Relaxed structures from a DFT study of the Σ77 (645)[11-2] symmetric tilt grain boundary in CsCl-type RuAl

They can include metastable forms and reference structures, such as a clean host or a free molecule. Learned potentials proposed many of the starting structures, and made any amorphous part.

One form of the boundary (70 Al and 70 Ru atoms), relaxed in r2SCAN:
140
Lattice="7.3069 0 0 1.2178 10.6863 0 0 0 24.4203" pbc="T T T"
Al 4.88 2.372 0.148
Ru 3.663 8.742 0.069
Ru 7.31 6.68 0.42
Al 1.215 0.277 0.59
Ru 3.607 4.564 0.728
Al 6.101 8.872 0.94
Ru 7.319 2.464 1.075
Al 2.438 6.8 1.232
Al 6.083 4.691 1.346
Ru 3.668 0.454 1.353
Ru 1.232 9.083 1.881
Al 2.372 2.624 1.982
Al 6.095 0.569 2.314
Ru 4.881 6.914 2.275
Ru 1.17 4.879 2.519
Al 3.723 9.252 2.484
Ru 4.882 2.831 2.665
Al 7.38 7.211 2.933
Al 3.528 4.955 3.271
Ru 1.171 0.629 3.453
Al 7.338 2.857 3.577
Ru 6.099 9.356 3.621
Al 3.662 0.925 3.717
Ru 2.541 7.354 3.733
Ru 6.091 5.18 3.813
Ru 6.006 1.003 4.964
Ru 2.375 3.024 4.964
Al 4.868 3.223 4.964
Al 1.288 5.42 4.964
Al 5.078 7.354 4.964
Al 8.356 9.389 4.964
Ru 3.693 9.489 4.964
Ru 6.091 5.18 6.115
Al 3.662 0.925 6.21
Ru 2.541 7.354 6.194
Al 7.338 2.857 6.35
Ru 6.099 9.356 6.307
Ru 1.171 0.629 6.474
Al 3.528 4.955 6.657
Al 7.38 7.211 6.994
Ru 4.882 2.831 7.262
Ru 1.17 4.879 7.408
Al 3.723 9.252 7.443
Al 6.095 0.569 7.613
Ru 4.881 6.914 7.652
Al 2.372 2.624 7.945
Ru 1.232 9.083 8.046
Ru 3.668 0.454 8.574
Al 6.083 4.691 8.582
Al 2.438 6.8 8.695
Ru 7.319 2.464 8.852
Al 6.101 8.872 8.988
Ru 3.607 4.564 9.199
Al 1.215 0.277 9.338
Ru 7.31 6.68 9.507
Al 4.88 2.372 9.779
Ru 3.663 8.742 9.858
Al 1.196 4.428 10.048
Ru 6.094 0.134 10.197
Al 4.879 6.523 10.339
Ru 2.417 2.224 10.559
Al 1.22 8.629 10.676
Ru 6.092 4.293 10.973
Al 3.653 0 11.069
Ru 2.433 6.393 11.164
Al 7.305 2.058 11.462
Ru 6.108 8.462 11.579
Al 3.646 4.163 11.798
Ru 2.431 10.552 11.94
Al 7.329 6.258 12.089
Ru 4.861 1.945 12.279
Al 3.645 8.314 12.359
Ru 1.215 4.006 12.63
Al 7.31 10.409 12.8
Ru 4.918 6.122 12.939
Al 2.423 1.814 13.15
Ru 1.206 8.222 13.285
Al 6.087 3.887 13.443
Al 2.442 5.996 13.556
Ru 4.857 10.233 13.563
Ru 7.293 1.603 14.091
Al 6.153 8.062 14.192
Ru 3.643 3.772 14.486
Al 2.429 10.118 14.524
Al 4.801 1.434 14.694
Ru 7.355 5.808 14.729
Ru 3.643 7.855 14.875
Al 1.145 3.476 15.144
Al 4.997 5.731 15.481
Ru 7.354 10.057 15.664
Ru 2.425 1.33 15.831
Al 1.187 7.829 15.787
Ru 5.984 3.332 15.943
Al 4.863 9.762 15.928
Ru 2.434 5.506 16.023
Ru 4.832 1.198 17.174
Al 0.169 1.297 17.174
Al 3.446 3.332 17.174
Al 7.237 5.266 17.174
Al 3.657 7.463 17.174
Ru 6.15 7.663 17.174
Ru 2.519 9.683 17.174
Ru 2.434 5.506 18.325
Ru 5.984 3.332 18.404
Al 4.863 9.762 18.42
Ru 2.425 1.33 18.517
Al 1.187 7.829 18.56
Ru 7.354 10.057 18.684
Al 4.997 5.731 18.867
Al 1.145 3.476 19.204
Ru 3.643 7.855 19.472
Ru 7.355 5.808 19.618
Al 4.801 1.434 19.653
Al 2.429 10.118 19.823
Ru 3.643 3.772 19.862
Al 6.153 8.062 20.155
Ru 7.293 1.603 20.257
Al 2.442 5.996 20.792
Ru 4.857 10.233 20.784
Al 6.087 3.887 20.905
Ru 1.206 8.222 21.062
Al 2.423 1.814 21.198
Ru 4.918 6.122 21.409
Al 7.31 10.409 21.548
Ru 1.215 4.006 21.717
Al 3.645 8.314 21.989
Ru 4.861 1.945 22.069
Al 7.329 6.258 22.258
Ru 2.431 10.552 22.407
Al 3.646 4.163 22.55
Ru 6.108 8.462 22.769
Al 7.305 2.058 22.886
Ru 2.433 6.393 23.184
Al 3.653 0 23.279
Ru 6.092 4.293 23.374
Al 1.22 8.629 23.672
Ru 2.417 2.224 23.789
Al 4.879 6.523 24.008
Ru 6.094 0.134 24.15
Al 1.196 4.428 24.3

One form of the boundary (68 Al and 68 Ru atoms), relaxed in r2SCAN:
136
Lattice="7.3069 0 0 1.2178 10.6863 0 0 0 23.7218" pbc="T T T"
Al 3.025 2.933 0.028
Ru 5.49 7.286 0.32
Al 6.678 0.894 0.459
Ru 1.827 5.2 0.636
Al 4.266 9.505 0.766
Ru 5.481 3.106 0.914
Al 7.943 7.44 1.089
Ru 1.828 1.026 1.221
Al 4.262 5.343 1.455
Ru 6.697 9.661 1.688
Al 0.582 3.246 1.82
Ru 3.043 7.58 1.995
Al 4.259 1.181 2.143
Ru 6.698 5.487 2.273
Al 1.847 9.792 2.45
Ru 3.034 3.4 2.589
Al 5.5 7.753 2.881
Ru 6.678 1.305 3.037
Al 1.764 5.623 3.187
Ru 4.284 9.925 3.389
Al 5.483 3.516 3.459
Al 1.829 1.458 3.679
Ru 7.926 7.872 3.687
Ru 4.245 5.795 3.898
Al 6.682 10.072 4.275
Ru 0.567 3.688 4.486
Al 3.033 8.02 4.562
Al 6.654 5.925 4.709
Ru 4.249 1.602 4.828
Al 3.067 3.896 4.969
Ru 1.871 10.273 5.039
Al 6.655 1.729 5.607
Ru 5.536 8.087 5.641
Al 4.316 10.256 5.949
Ru 1.576 5.983 5.984
Ru 5.533 4.033 6.107
Al 8.002 8.383 6.087
Ru 1.888 1.971 6.186
Al 4.073 6.198 6.185
Al 0.69 0.007 7.385
Al 4.372 1.987 7.385
Ru 0.492 3.883 7.385
Ru 3.044 4.191 7.385
Al 6.638 6.307 7.385
Ru 2.994 8.306 7.385
Ru 6.68 10.362 7.385
Ru 1.888 1.971 8.584
Al 4.073 6.198 8.585
Ru 5.533 4.033 8.663
Al 8.002 8.383 8.683
Ru 1.576 5.983 8.786
Al 4.316 10.256 8.821
Ru 5.536 8.087 9.129
Al 6.655 1.729 9.163
Ru 1.871 10.273 9.731
Al 3.067 3.896 9.801
Ru 4.249 1.602 9.942
Al 6.654 5.925 10.061
Al 3.033 8.02 10.208
Ru 0.567 3.688 10.284
Al 6.682 10.072 10.495
Ru 4.245 5.795 10.872
Al 1.829 1.458 11.091
Ru 7.926 7.872 11.083
Al 5.483 3.516 11.311
Ru 4.284 9.925 11.381
Al 1.764 5.623 11.583
Ru 6.678 1.305 11.733
Al 5.5 7.753 11.889
Ru 3.034 3.4 12.181
Al 1.847 9.792 12.32
Ru 6.698 5.487 12.497
Al 4.259 1.181 12.627
Ru 3.043 7.58 12.775
Al 0.582 3.246 12.95
Ru 6.697 9.661 13.082
Al 4.262 5.343 13.315
Ru 1.828 1.026 13.549
Al 7.943 7.44 13.681
Ru 5.481 3.106 13.856
Al 4.266 9.505 14.004
Ru 1.827 5.2 14.134
Al 6.678 0.894 14.311
Ru 5.49 7.286 14.45
Al 3.025 2.933 14.742
Ru 1.847 9.381 14.898
Al 6.761 5.063 15.047
Ru 4.24 0.761 15.25
Al 3.041 7.17 15.32
Ru 0.599 2.814 15.548
Al 6.695 9.229 15.54
Ru 4.279 4.891 15.759
Al 1.842 0.614 16.136
Ru 7.958 6.998 16.347
Al 5.491 2.666 16.423
Al 1.871 4.761 16.57
Ru 4.276 9.084 16.689
Al 5.457 6.79 16.83
Ru 6.654 0.414 16.9
Ru 2.989 2.6 17.502
Al 1.87 8.958 17.468
Al 4.209 0.43 17.81
Ru 6.949 4.704 17.845
Al 0.523 2.304 17.948
Al 4.451 4.489 18.046
Ru 2.992 6.653 17.968
Ru 6.637 8.715 18.047
Ru 1.845 0.324 19.246
Ru 5.53 2.38 19.246
Al 1.887 4.379 19.246
Ru 5.48 6.495 19.246
Ru 8.032 6.803 19.246
Al 4.153 8.699 19.246
Al 7.834 10.68 19.246
Al 4.451 4.489 20.446
Ru 6.637 8.715 20.445
Al 0.523 2.304 20.544
Ru 2.992 6.653 20.524
Ru 6.949 4.704 20.647
Al 4.209 0.43 20.682
Ru 2.989 2.6 20.99
Al 1.87 8.958 21.024
Ru 6.654 0.414 21.592
Al 5.457 6.79 21.662
Ru 4.276 9.084 21.803
Al 1.871 4.761 21.921
Al 5.491 2.666 22.069
Ru 7.958 6.998 22.145
Al 1.842 0.614 22.356
Ru 4.279 4.891 22.733
Ru 0.599 2.814 22.944
Al 6.695 9.229 22.952
Ru 4.24 0.761 23.242
Al 3.041 7.17 23.172
Al 6.761 5.063 23.444
Ru 1.847 9.381 23.594

One form of the boundary (70 Al and 70 Ru atoms), relaxed in r2SCAN:
140
Lattice="7.3069 0 0 1.2178 10.6863 0 0 0 24.4477" pbc="T T T"
Ru 1.824 9.403 0.028
Al 3.021 3 0.151
Ru 5.474 7.31 0.267
Al 6.681 0.949 0.378
Ru 1.816 5.24 0.596
Al 4.277 9.538 0.775
Ru 5.481 3.153 0.934
Al 7.9 7.432 1.126
Ru 1.803 1.058 1.277
Al 4.253 5.378 1.468
Ru 6.697 9.68 1.641
Al 0.614 3.312 1.808
Ru 3.022 7.6 1.998
Al 4.224 1.201 2.179
Ru 6.696 5.506 2.328
Al 1.817 9.794 2.571
Ru 3.045 3.434 2.656
Al 5.478 7.74 2.763
Ru 6.682 1.335 2.898
Al 1.815 5.683 3.198
Ru 4.236 9.936 3.379
Al 5.485 3.572 3.497
Ru 7.881 7.868 3.743
Al 1.83 1.485 3.778
Ru 4.263 5.802 3.972
Al 6.686 10.13 4.131
Ru 0.638 3.78 4.4
Al 2.953 7.986 4.607
Ru 4.265 1.631 4.841
Al 6.697 5.904 4.935
Al 3.08 3.9 5.104
Al 6.744 1.844 5.189
Ru 1.778 10.261 5.182
Ru 5.449 8.174 5.287
Al 4.203 10.359 5.874
Ru 1.778 6.037 6.027
Ru 5.488 3.946 6.213
Al 7.897 8.276 6.234
Ru 1.833 1.999 6.345
Al 4.278 6.242 6.338
Ru 6.67 1.927 7.506
Al 0.543 4.22 7.465
Ru 3.112 4.17 7.574
Ru 6.599 6.371 7.567
Ru 2.995 8.289 7.58
Al 5.474 8.614 7.564
Al 2.067 10.574 7.632
Al 4.095 1.88 7.67
Ru 6.783 10.533 8.338
Ru 1.759 2.016 8.847
Al 4.301 6.199 8.823
Ru 5.551 3.914 8.901
Al 7.922 8.232 8.967
Ru 1.784 5.975 9.093
Al 4.27 10.338 9.301
Ru 5.476 8.127 9.849
Al 6.693 1.721 9.895
Al 3.119 3.855 10.046
Ru 1.862 10.174 10.062
Al 6.714 5.867 10.215
Ru 4.233 1.586 10.379
Al 2.995 7.922 10.554
Ru 0.629 3.702 10.734
Al 6.715 10.072 10.955
Ru 4.287 5.75 11.186
Al 1.834 1.417 11.38
Ru 7.92 7.797 11.441
Al 5.493 3.506 11.642
Ru 4.268 9.879 11.811
Al 1.829 5.607 11.943
Ru 6.7 1.283 12.252
Al 5.503 7.687 12.374
Ru 3.051 3.376 12.491
Al 1.843 9.738 12.602
Ru 6.709 5.447 12.82
Al 4.247 1.149 12.999
Ru 3.044 7.533 13.158
Al 0.625 3.254 13.35
Ru 6.722 9.629 13.501
Al 4.271 5.308 13.692
Ru 1.827 1.006 13.865
Al 7.91 7.374 14.032
Ru 5.502 3.086 14.221
Al 4.301 9.486 14.403
Ru 1.829 5.18 14.552
Al 6.708 0.892 14.795
Ru 5.48 7.252 14.88
Al 3.047 2.946 14.987
Ru 1.842 9.351 15.122
Al 6.71 5.004 15.422
Ru 4.289 0.75 15.603
Al 3.04 7.114 15.721
Ru 0.644 2.818 15.967
Al 6.694 9.202 16.002
Ru 4.262 4.885 16.196
Al 1.838 0.556 16.355
Ru 7.887 6.907 16.624
Al 5.571 2.7 16.831
Ru 4.26 9.055 17.065
Al 1.827 4.782 17.159
Al 5.445 6.786 17.327
Ru 6.747 0.426 17.406
Al 1.781 8.842 17.412
Ru 3.076 2.513 17.511
Al 4.321 0.327 18.098
Ru 6.746 4.649 18.251
Ru 3.037 6.74 18.437
Al 0.628 2.41 18.457
Al 4.247 4.444 18.562
Ru 6.691 8.688 18.569
Al 7.982 6.467 19.689
Ru 1.855 8.759 19.73
Al 3.05 2.073 19.788
Ru 5.53 2.397 19.804
Ru 1.926 4.316 19.791
Ru 5.412 6.516 19.798
Al 6.457 0.112 19.856
Al 4.429 8.806 19.894
Ru 1.741 0.153 20.562
Al 4.224 4.488 21.047
Ru 2.973 6.773 21.125
Ru 6.765 8.67 21.071
Al 0.603 2.454 21.191
Ru 6.741 4.711 21.317
Al 4.254 0.349 21.525
Ru 3.049 2.559 22.073
Al 1.831 8.965 22.119
Ru 6.663 0.513 22.286
Al 5.406 6.831 22.27
Al 1.81 4.819 22.439
Ru 4.292 9.1 22.603
Al 5.529 2.764 22.777
Ru 7.896 6.984 22.957
Al 1.81 0.615 23.178
Ru 4.238 4.936 23.41
Al 6.69 9.269 23.604
Ru 0.604 2.89 23.664
Al 3.032 7.181 23.866
Ru 4.257 0.807 24.035
Al 6.696 5.079 24.166

The cleaved cell (70 Al and 70 Ru atoms, net moment 8.9 μB), relaxed in r2SCAN:
140
Lattice="7.3069 0 0 1.2178 10.6863 0 0 0 37.4203" pbc="T T F"
Al 3.634 0.909 7.035
Ru 6.056 5.021 6.967
Ru 2.397 7.228 7.247
Al 7.44 2.799 7.299
Ru 6.122 9.39 7.409
Al 3.503 4.888 7.57
Ru 1.237 0.639 7.779
Al 7.218 7.161 7.91
Ru 4.955 2.84 7.992
Al 3.781 9.2 8.25
Ru 1.102 4.935 8.283
Ru 4.823 6.866 8.545
Al 6.082 0.589 8.614
Al 2.434 2.647 8.909
Ru 1.263 9.02 8.903
Al 6.073 4.706 9.417
Ru 3.669 0.462 9.455
Al 2.424 6.78 9.644
Ru 7.337 2.493 9.787
Al 6.092 8.894 9.913
Ru 3.623 4.571 10.078
Al 1.235 0.279 10.308
Ru 7.291 6.692 10.423
Al 4.882 2.381 10.601
Ru 3.657 8.739 10.736
Al 1.201 4.443 10.936
Ru 6.103 0.15 11.124
Al 4.87 6.528 11.242
Ru 2.437 2.242 11.473
Al 1.225 8.634 11.586
Ru 6.089 4.305 11.833
Al 3.65 0.003 11.943
Ru 2.428 6.384 12.071
Al 7.319 2.077 12.371
Ru 6.105 8.462 12.475
Al 3.657 4.167 12.692
Ru 2.435 10.551 12.859
Al 7.324 6.256 12.997
Ru 4.867 1.94 13.151
Al 3.644 8.312 13.247
Ru 1.22 4.014 13.53
Al 7.311 10.41 13.715
Ru 4.916 6.124 13.84
Al 2.426 1.823 14.052
Ru 1.205 8.225 14.189
Al 6.085 3.889 14.318
Al 2.439 6.002 14.461
Ru 4.855 10.235 14.455
Ru 7.29 1.613 14.996
Al 6.152 8.066 15.088
Ru 3.645 3.783 15.384
Al 2.425 10.125 15.432
Al 4.801 1.445 15.579
Ru 7.352 5.811 15.633
Ru 3.642 7.863 15.772
Al 1.143 3.484 16.042
Al 4.998 5.741 16.381
Ru 7.351 10.063 16.571
Ru 2.429 1.341 16.724
Al 1.185 7.832 16.687
Ru 5.982 3.342 16.843
Al 4.862 9.772 16.821
Ru 2.437 5.511 16.924
Ru 4.838 1.208 18.065
Al 0.173 1.309 18.07
Al 3.449 3.337 18.073
Al 7.243 5.277 18.074
Al 3.654 7.474 18.068
Ru 6.148 7.671 18.077
Ru 2.52 9.695 18.072
Ru 2.441 5.512 19.228
Ru 5.986 3.345 19.308
Al 4.865 9.778 19.314
Ru 2.426 1.341 19.415
Al 1.188 7.833 19.45
Ru 7.356 10.061 19.587
Al 5.004 5.744 19.755
Al 1.149 3.487 20.097
Ru 3.645 7.866 20.364
Al 4.802 1.448 20.549
Ru 7.355 5.813 20.518
Al 2.427 10.132 20.721
Ru 3.651 3.789 20.76
Al 6.153 8.072 21.041
Ru 7.291 1.627 21.152
Al 2.444 6.008 21.696
Ru 4.858 10.248 21.681
Al 6.091 3.899 21.843
Ru 1.206 8.227 21.949
Al 2.425 1.824 22.079
Ru 4.921 6.128 22.297
Al 7.316 10.421 22.422
Ru 1.224 4.017 22.614
Al 3.643 8.322 22.864
Ru 4.859 1.95 22.975
Al 7.325 6.253 23.159
Ru 2.437 10.57 23.3
Al 3.662 4.171 23.452
Ru 6.108 8.477 23.644
Al 7.303 2.08 23.775
Ru 2.44 6.399 24.094
Al 3.657 0.012 24.199
Ru 6.094 4.301 24.348
Al 1.213 8.636 24.52
Ru 2.422 2.218 24.665
Al 4.906 6.533 24.858
Ru 6.092 0.146 25.017
Al 1.215 4.435 25.179
Ru 3.65 8.747 25.345
Al 4.865 2.368 25.505
Ru 7.324 6.684 25.729
Al 1.212 0.287 25.905
Ru 3.657 4.598 26.035
Al 6.085 8.898 26.23
Ru 7.315 2.501 26.373
Al 2.449 6.832 26.624
Ru 3.647 0.442 26.72
Al 6.108 4.74 26.896
Ru 1.188 9.036 27.095
Al 2.425 2.643 27.241
Ru 4.898 6.938 27.411
Al 6.096 0.574 27.55
Ru 1.236 4.882 27.719
Al 3.651 9.161 27.754
Ru 4.878 2.804 28.003
Al 7.313 7.106 28.285
Ru 1.241 0.64 28.605
Al 3.649 5.009 28.573
Al 7.324 2.906 28.884
Ru 5.985 9.37 28.859
Al 3.694 0.948 29.236
Ru 2.511 7.315 29.187
Ru 6.105 5.088 29.471
Al 1.071 9.394 29.596
Ru 2.442 3.107 29.774
Al 4.998 7.29 29.882
Ru 6.099 0.98 30.035
Al 1.226 5.347 30.128
Ru 3.627 9.517 30.192
Al 4.865 3.133 30.453

The cleaved cell (70 Al and 70 Ru atoms, net moment 9 μB), relaxed in r2SCAN:
140
Lattice="7.3069 0 0 1.2178 10.6863 0 0 0 37.4203" pbc="T T F"
Al 1.229 5.176 6.518
Ru 2.464 2.995 6.998
Ru 6.104 5.094 7.222
Al 3.682 0.758 7.412
Ru 2.404 7.18 7.5
Al 7.302 2.942 7.74
Al 3.64 5.067 8.027
Ru 6.09 9.24 8.009
Ru 1.239 0.754 8.16
Al 7.366 6.967 8.344
Ru 4.829 2.828 8.386
Al 3.561 9.199 8.661
Ru 1.245 4.818 8.949
Al 6.088 0.656 9.022
Ru 4.919 7.047 9.033
Ru 1.116 9.077 9.349
Al 2.439 2.614 9.47
Al 6.087 4.742 9.709
Ru 3.669 0.393 9.864
Al 2.445 6.841 9.974
Ru 7.295 2.508 10.241
Ru 3.666 4.61 10.547
Al 6.08 8.881 10.499
Al 1.206 0.287 10.718
Ru 7.315 6.675 10.877
Al 4.852 2.377 11.016
Ru 3.621 8.757 11.174
Al 1.218 4.42 11.445
Ru 6.084 0.172 11.565
Al 4.882 6.556 11.683
Ru 2.44 2.221 11.949
Al 1.205 8.649 12.029
Ru 6.085 4.309 12.228
Al 3.639 -0.001 12.386
Ru 2.431 6.398 12.479
Al 7.308 2.085 12.826
Ru 6.094 8.462 12.977
Al 3.665 4.178 13.138
Ru 2.423 10.562 13.288
Al 7.326 6.244 13.444
Ru 4.859 1.948 13.588
Al 3.618 8.323 13.687
Ru 1.225 4.014 13.987
Al 7.313 10.428 14.161
Ru 4.916 6.138 14.277
Al 2.42 1.817 14.518
Ru 1.191 8.228 14.628
Al 6.08 3.9 14.736
Al 2.44 6.016 14.886
Ru 4.855 10.237 14.902
Ru 7.283 1.625 15.445
Al 6.153 8.068 15.572
Ru 3.648 3.79 15.822
Al 2.42 10.131 15.863
Al 4.794 1.45 16.021
Ru 7.349 5.81 16.073
Ru 3.638 7.87 16.211
Al 1.146 3.485 16.497
Al 4.993 5.743 16.818
Ru 7.347 10.069 17.011
Al 1.187 7.836 17.126
Ru 2.425 1.341 17.175
Ru 5.977 3.346 17.276
Al 4.855 9.778 17.268
Ru 2.433 5.517 17.359
Ru 4.834 1.211 18.509
Al 0.171 1.31 18.526
Al 3.446 3.342 18.512
Al 7.238 5.278 18.514
Al 3.651 7.476 18.505
Ru 6.144 7.673 18.512
Ru 2.517 9.696 18.511
Ru 5.983 3.344 19.741
Ru 2.436 5.515 19.663
Al 4.86 9.783 19.76
Ru 2.425 1.349 19.865
Al 1.183 7.833 19.886
Ru 7.353 10.062 20.024
Al 5 5.742 20.191
Al 1.145 3.493 20.552
Ru 3.642 7.866 20.8
Al 4.802 1.45 20.996
Ru 7.352 5.813 20.956
Ru 3.646 3.789 21.202
Al 2.424 10.132 21.156
Al 6.147 8.072 21.483
Ru 7.29 1.626 21.593
Al 2.438 6.001 22.131
Ru 4.855 10.249 22.129
Al 6.09 3.895 22.276
Ru 1.203 8.225 22.38
Al 2.425 1.832 22.538
Ru 4.916 6.122 22.729
Al 7.314 10.421 22.863
Ru 1.22 4.018 23.072
Al 3.639 8.318 23.294
Ru 4.857 1.954 23.424
Al 7.319 6.254 23.594
Ru 2.437 10.571 23.73
Al 3.657 4.172 23.902
Ru 6.1 8.476 24.086
Al 7.306 2.08 24.226
Ru 2.432 6.395 24.525
Al 3.653 0.024 24.651
Ru 6.095 4.298 24.78
Al 1.207 8.64 24.941
Ru 2.417 2.236 25.134
Al 4.894 6.518 25.285
Ru 6.091 0.154 25.453
Al 1.203 4.451 25.684
Ru 3.644 8.746 25.768
Al 4.864 2.371 25.963
Ru 7.314 6.694 26.15
Al 1.214 0.291 26.323
Ru 3.635 4.585 26.494
Al 6.076 8.914 26.662
Ru 7.326 2.497 26.833
Al 2.44 6.819 27.025
Ru 3.634 0.456 27.184
Al 6.096 4.735 27.282
Ru 1.197 9.039 27.498
Al 2.414 2.665 27.719
Ru 4.888 6.94 27.813
Al 6.069 0.558 27.969
Al 3.651 9.124 28.175
Ru 1.212 4.952 28.331
Ru 4.878 2.815 28.495
Al 7.291 7.159 28.684
Ru 1.239 0.59 29.017
Al 3.682 5.008 29.006
Al 7.417 2.871 29.323
Ru 5.973 9.335 29.31
Ru 2.485 7.267 29.55
Al 3.708 0.95 29.682
Ru 6.156 5.107 29.792
Al 1.079 9.343 30.017
Al 4.926 7.23 30.293
Ru 6.147 0.941 30.444
Ru 3.628 9.521 30.607
Al 5.23 3.157 30.902
